Relaxed surfaces of NiZn2 (Pnma)

Miller indices refer to the conventional cell with roughly a = 5.1 Å, b = 3.8 Å, c = 7.7 Å. A slab's termination, or an adsorbate's site, needn't be the most stable one. Unless it was free, the lattice is the bulk crystal's, which may come from another functional.

A (012) slab with O added as an adsorbate (12 Ni, 1 O and 24 Zn atoms), relaxed in RPBE with the first 21 atoms held:
37
Lattice="5.2607 0 0 0 11.0101 0 0 0 22.0969" pbc="T T F"
Zn 0.556 7.402 5.949
Zn 4.418 5.027 6.068
Zn 0.695 2.86 6.385
Ni 1.781 5.111 6.447
Ni 3.269 2.845 6.684
Zn 4.676 0.545 6.772
Zn 2.07 0.571 6.945
Zn 3.467 9.195 7.256
Ni 0.775 9.38 7.569
Ni 4.592 6.936 8.023
Zn 1.996 7.109 8.036
Zn 3.224 4.713 8.446
Zn 0.578 4.797 8.605
Zn 4.526 2.41 8.78
Ni 1.901 2.514 8.872
Ni 3.365 0.086 9.236
Zn 0.77 0.247 9.277
Zn 4.688 8.862 9.688
Zn 2.057 8.99 9.909
Zn 3.4 6.595 10.32
Ni 0.735 6.755 10.361
Ni 4.54 4.316 10.712
Zn 1.903 4.425 10.785
Zn 3.238 2.044 11.048
Zn 0.629 2.112 11.257
Ni 1.948 10.888 11.478
Zn 4.594 10.781 11.611
Ni 3.396 8.495 12.015
Zn 0.814 8.715 12.349
Zn 4.711 6.339 12.643
Zn 2.039 6.367 12.805
Ni 0.659 4.084 12.894
Zn 3.339 4.115 13.132
Ni 4.453 1.887 13.32
Zn 3.023 10.247 13.667
Zn 1.709 2.04 13.799
O 3.21 0.983 14.465

A (012) slab with O added as an adsorbate (12 Ni, 1 O and 24 Zn atoms), relaxed in RPBE with the first 21 atoms held:
37
Lattice="5.2607 0 0 0 11.0101 0 0 0 22.0969" pbc="T T F"
Zn 0.556 7.402 5.949
Zn 4.418 5.027 6.068
Zn 0.695 2.86 6.385
Ni 1.781 5.111 6.447
Ni 3.269 2.845 6.684
Zn 4.676 0.545 6.772
Zn 2.07 0.571 6.945
Zn 3.467 9.195 7.256
Ni 0.775 9.38 7.569
Ni 4.592 6.936 8.023
Zn 1.996 7.109 8.036
Zn 3.224 4.713 8.446
Zn 0.578 4.797 8.605
Zn 4.526 2.41 8.78
Ni 1.901 2.514 8.872
Ni 3.365 0.086 9.236
Zn 0.77 0.247 9.277
Zn 4.688 8.862 9.688
Zn 2.057 8.99 9.909
Zn 3.4 6.595 10.32
Ni 0.735 6.755 10.361
Ni 4.526 4.328 10.731
Zn 1.841 4.437 10.837
Zn 3.201 2.048 11.005
Zn 0.586 2.116 11.166
Zn 4.659 10.747 11.567
Ni 2.006 10.927 11.581
Ni 3.444 8.45 12.017
Zn 0.858 8.656 12.342
Zn 4.723 6.258 12.632
Zn 2.058 6.327 12.837
Ni 0.604 3.956 13.055
Zn 3.265 4.014 13.075
Ni 4.335 1.711 13.239
Zn 3.198 10.302 13.639
Zn 1.915 1.62 13.653
O 0.352 2.528 14.337

A (012) slab (12 Ni and 24 Zn atoms), relaxed in RPBE with the first 21 atoms held:
36
Lattice="5.2607 0 0 0 11.0101 0 0 0 22.0969" pbc="T T F"
Zn 0.556 7.402 5.949
Zn 4.418 5.027 6.068
Zn 0.695 2.86 6.385
Ni 1.781 5.111 6.447
Ni 3.269 2.845 6.684
Zn 4.676 0.545 6.772
Zn 2.07 0.571 6.945
Zn 3.467 9.195 7.256
Ni 0.775 9.38 7.569
Ni 4.592 6.936 8.023
Zn 1.996 7.109 8.036
Zn 3.224 4.713 8.446
Zn 0.578 4.797 8.605
Zn 4.526 2.41 8.78
Ni 1.901 2.514 8.872
Ni 3.365 0.086 9.236
Zn 0.77 0.247 9.277
Zn 4.688 8.862 9.688
Zn 2.057 8.99 9.909
Zn 3.4 6.595 10.32
Ni 0.735 6.755 10.361
Ni 4.533 4.329 10.724
Zn 1.895 4.436 10.819
Zn 3.213 2.055 10.994
Zn 0.6 2.128 11.155
Zn 4.642 10.739 11.563
Ni 1.975 10.917 11.566
Ni 3.422 8.472 12.03
Zn 0.858 8.655 12.344
Zn 4.708 6.271 12.647
Zn 2.053 6.295 12.821
Ni 0.632 3.998 12.906
Ni 4.419 1.735 13.151
Zn 3.324 3.979 13.224
Zn 1.777 1.817 13.539
Zn 3.186 10.458 13.642

A (012) slab with CO added as an adsorbate (1 C, 12 Ni, 1 O and 24 Zn atoms), relaxed in RPBE with the first 21 atoms held:
38
Lattice="5.2607 0 0 0 11.0101 0 0 0 22.0969" pbc="T T F"
Zn 0.556 7.402 5.949
Zn 4.418 5.027 6.068
Zn 0.695 2.86 6.385
Ni 1.781 5.111 6.447
Ni 3.269 2.845 6.684
Zn 4.676 0.545 6.772
Zn 2.07 0.571 6.945
Zn 3.467 9.195 7.256
Ni 0.775 9.38 7.569
Ni 4.592 6.936 8.023
Zn 1.996 7.109 8.036
Zn 3.224 4.713 8.446
Zn 0.578 4.797 8.605
Zn 4.526 2.41 8.78
Ni 1.901 2.514 8.872
Ni 3.365 0.086 9.236
Zn 0.77 0.247 9.277
Zn 4.688 8.862 9.688
Zn 2.057 8.99 9.909
Zn 3.4 6.595 10.32
Ni 0.735 6.755 10.361
Ni 4.547 4.343 10.742
Zn 1.914 4.441 10.782
Zn 3.235 2.052 11.026
Zn 0.571 2.148 11.149
Zn 4.613 10.747 11.551
Ni 1.951 10.944 11.582
Ni 3.411 8.464 12.011
Zn 0.831 8.661 12.337
Zn 4.707 6.312 12.664
Zn 2.052 6.323 12.832
Ni 0.687 4.078 12.877
Zn 3.352 4.017 13.149
Ni 4.452 1.685 13.342
Zn 1.816 1.835 13.419
Zn 3.131 10.317 13.612
C 4.704 1.568 15.088
O 4.827 1.542 16.245

A (012) slab with CO added as an adsorbate (1 C, 12 Ni, 1 O and 24 Zn atoms), relaxed in RPBE with the first 21 atoms held:
38
Lattice="5.2607 0 0 0 11.0101 0 0 0 22.0969" pbc="T T F"
Zn 0.556 7.402 5.949
Zn 4.418 5.027 6.068
Zn 0.695 2.86 6.385
Ni 1.781 5.111 6.447
Ni 3.269 2.845 6.684
Zn 4.676 0.545 6.772
Zn 2.07 0.571 6.945
Zn 3.467 9.195 7.256
Ni 0.775 9.38 7.569
Ni 4.592 6.936 8.023
Zn 1.996 7.109 8.036
Zn 3.224 4.713 8.446
Zn 0.578 4.797 8.605
Zn 4.526 2.41 8.78
Ni 1.901 2.514 8.872
Ni 3.365 0.086 9.236
Zn 0.77 0.247 9.277
Zn 4.688 8.862 9.688
Zn 2.057 8.99 9.909
Zn 3.4 6.595 10.32
Ni 0.735 6.755 10.361
Ni 4.537 4.327 10.756
Zn 1.859 4.457 10.84
Zn 3.238 2.053 10.992
Zn 0.611 2.144 11.116
Zn 4.621 10.768 11.576
Ni 1.949 10.911 11.582
Ni 3.393 8.48 12.026
Zn 0.807 8.65 12.335
Zn 4.706 6.285 12.651
Zn 2.034 6.343 12.881
Ni 0.612 3.972 13.089
Zn 3.258 4.054 13.114
Ni 4.528 1.839 13.229
Zn 1.952 1.727 13.43
Zn 3.193 10.378 13.657
C 5.216 3.004 14.599
O 5.217 3.087 15.782
